Relaxed surfaces of NiCo3Ge4 (Pm)

Miller indices refer to the conventional cell with roughly a = 5.5 Å, b = 3.2 Å, c = 6.0 Å, beta = 90.1°. A slab's termination, or an adsorbate's site, needn't be the most stable one. Unless it was free, the lattice is the bulk crystal's, which may come from another functional.

A (011) slab (9 Co, 12 Ge and 3 Ni atoms), relaxed in RPBE with the first 14 atoms held:
24
Lattice="5.382 0 0 -0.014 6.9604 0 0 0 21.7855" pbc="T T F"
Ge 3.699 0.511 5.967
Ge 4.369 3.95 5.958
Co 0.026 1.964 6.637
Co 2.713 5.435 6.598
Co 2.756 2.496 6.835
Ni 5.345 5.984 6.842
Ge 1.638 0.504 7.621
Ge 1.113 3.975 7.593
Ge 4.309 2.262 8.685
Ge 3.696 5.78 8.706
Co 0.02 0.292 9.509
Co 2.668 3.749 9.496
Co 2.708 0.806 9.789
Ni 5.351 4.301 9.797
Ge 1.068 2.261 10.542
Ge 1.634 5.769 10.583
Ge 4.276 0.59 11.659
Ge 3.74 4.098 11.675
Co 2.591 2.077 12.407
Co 0.047 5.564 12.44
Ni 5.337 2.625 12.648
Co 2.693 6.094 12.661
Ge 1.019 0.58 13.294
Ge 1.679 4.086 13.301

A (011) slab with H added as an adsorbate (9 Co, 12 Ge, 1 H and 3 Ni atoms), relaxed in RPBE with the first 14 atoms held:
25
Lattice="5.382 0 0 -0.014 6.9604 0 0 0 21.7855" pbc="T T F"
Ge 1.018 0.571 5.974
Ge 1.681 4.082 5.968
Ni 5.331 2.622 6.608
Co 2.697 6.089 6.609
Co 0.048 5.559 6.836
Co 2.594 2.07 6.853
Ge 4.276 0.585 7.621
Ge 3.741 4.091 7.605
Ge 1.063 2.269 8.699
Ge 1.643 5.774 8.685
Co 2.708 0.806 9.497
Ni 5.351 4.301 9.488
Co 0.02 0.292 9.777
Co 2.668 3.749 9.789
Ge 4.299 2.259 10.607
Ge 3.719 5.783 10.559
Ge 1.642 0.464 11.63
Ge 1.111 3.978 11.658
Ni 5.352 5.96 12.442
Co 2.697 2.459 12.542
Co 0.048 1.958 12.715
Co 2.716 5.431 12.661
Ge 3.725 0.479 13.338
Ge 4.354 3.941 13.319
H 1.459 2.212 13.597

A (011) slab with H added as an adsorbate (9 Co, 12 Ge, 1 H and 3 Ni atoms), relaxed in RPBE with the first 14 atoms held:
25
Lattice="5.382 0 0 -0.014 6.9604 0 0 0 21.7855" pbc="T T F"
Ge 3.699 0.511 5.967
Ge 4.369 3.95 5.958
Co 0.026 1.964 6.637
Co 2.713 5.435 6.598
Co 2.756 2.496 6.835
Ni 5.345 5.984 6.842
Ge 1.638 0.504 7.621
Ge 1.113 3.975 7.593
Ge 4.309 2.262 8.685
Ge 3.696 5.78 8.706
Co 0.02 0.292 9.509
Co 2.668 3.749 9.496
Co 2.708 0.806 9.789
Ni 5.351 4.301 9.797
Ge 1.079 2.264 10.553
Ge 1.637 5.772 10.601
Ge 4.28 0.617 11.637
Ge 3.744 4.075 11.647
Co 2.604 2.096 12.425
Co -0.006 5.59 12.548
Ni 5.343 2.621 12.656
Co 2.729 6.086 12.733
Ge 1.054 0.598 13.318
Ge 1.675 4.089 13.322
H 4.134 5.769 13.603

A (011) slab with H added as an adsorbate (9 Co, 12 Ge, 1 H and 3 Ni atoms), relaxed in RPBE with the first 14 atoms held:
25
Lattice="5.382 0 0 -0.014 6.9604 0 0 0 21.7855" pbc="T T F"
Ge 3.699 0.511 5.967
Ge 4.369 3.95 5.958
Co 0.026 1.964 6.637
Co 2.713 5.435 6.598
Co 2.756 2.496 6.835
Ni 5.345 5.984 6.842
Ge 1.638 0.504 7.621
Ge 1.113 3.975 7.593
Ge 4.309 2.262 8.685
Ge 3.696 5.78 8.706
Co 0.02 0.292 9.509
Co 2.668 3.749 9.496
Co 2.708 0.806 9.789
Ni 5.351 4.301 9.797
Ge 1.066 2.262 10.581
Ge 1.624 5.77 10.593
Ge 4.269 0.528 11.629
Ge 3.732 4.102 11.643
Co 2.661 2.062 12.523
Co 0.038 5.551 12.452
Ni 5.287 2.587 12.748
Co 2.687 6.058 12.677
Ge 1.027 0.549 13.314
Ge 1.645 4.069 13.312
H 3.845 2.299 13.603

A (011) slab with H added as an adsorbate (9 Co, 12 Ge, 1 H and 3 Ni atoms), relaxed in RPBE with the first 14 atoms held:
25
Lattice="5.382 0 0 -0.014 6.9604 0 0 0 21.7855" pbc="T T F"
Ge 1.018 0.571 5.974
Ge 1.681 4.082 5.968
Ni 5.331 2.622 6.608
Co 2.697 6.089 6.609
Co 0.048 5.559 6.836
Co 2.594 2.07 6.853
Ge 4.276 0.585 7.621
Ge 3.741 4.091 7.605
Ge 1.063 2.269 8.699
Ge 1.643 5.774 8.685
Co 2.708 0.806 9.497
Ni 5.351 4.301 9.488
Co 0.02 0.292 9.777
Co 2.668 3.749 9.789
Ge 4.276 2.252 10.605
Ge 3.707 5.786 10.58
Ge 1.617 0.504 11.623
Ge 1.085 3.885 11.658
Co 2.729 2.44 12.475
Ni 0.005 5.923 12.518
Co -0.001 1.934 12.652
Co 2.658 5.373 12.715
Ge 3.678 0.453 13.312
Ge 4.317 3.892 13.365
H 1.298 5.71 13.564

A (011) slab with S added as an adsorbate (9 Co, 12 Ge, 3 Ni and 1 S atoms), relaxed in RPBE with the first 14 atoms held:
25
Lattice="5.382 0 0 -0.014 6.9604 0 0 0 21.7855" pbc="T T F"
Ge 1.018 0.571 5.974
Ge 1.681 4.082 5.968
Ni 5.331 2.622 6.608
Co 2.697 6.089 6.609
Co 0.048 5.559 6.836
Co 2.594 2.07 6.853
Ge 4.276 0.585 7.621
Ge 3.741 4.091 7.605
Ge 1.063 2.269 8.699
Ge 1.643 5.774 8.685
Co 2.708 0.806 9.497
Ni 5.351 4.301 9.488
Co 0.02 0.292 9.777
Co 2.668 3.749 9.789
Ge 3.723 5.787 10.56
Ge 4.318 2.249 10.657
Ge 1.633 0.488 11.6
Ge 1.085 4.035 11.63
Co 2.685 2.563 12.44
Ni 5.323 5.995 12.444
Co 2.708 5.46 12.644
Co 0.065 1.902 12.901
Ge 4.371 3.972 13.328
Ge 3.585 0.526 13.493
S 1.723 1.917 14.349

A (011) slab with S added as an adsorbate (9 Co, 12 Ge, 3 Ni and 1 S atoms), relaxed in RPBE with the first 14 atoms held:
25
Lattice="5.382 0 0 -0.014 6.9604 0 0 0 21.7855" pbc="T T F"
Ge 3.699 0.511 5.967
Ge 4.369 3.95 5.958
Co 0.026 1.964 6.637
Co 2.713 5.435 6.598
Co 2.756 2.496 6.835
Ni 5.345 5.984 6.842
Ge 1.638 0.504 7.621
Ge 1.113 3.975 7.593
Ge 4.309 2.262 8.685
Ge 3.696 5.78 8.706
Co 0.02 0.292 9.509
Co 2.668 3.749 9.496
Co 2.708 0.806 9.789
Ni 5.351 4.301 9.797
Ge 1.088 2.265 10.558
Ge 1.665 5.778 10.662
Ge 4.268 0.576 11.61
Ge 3.723 3.998 11.629
Co 2.573 2.046 12.446
Co -0.002 5.455 12.427
Ni 5.345 2.566 12.654
Co 2.761 6.117 12.932
Ge 1.697 4.044 13.356
Ge 0.925 0.522 13.48
S 4.434 6.108 14.352
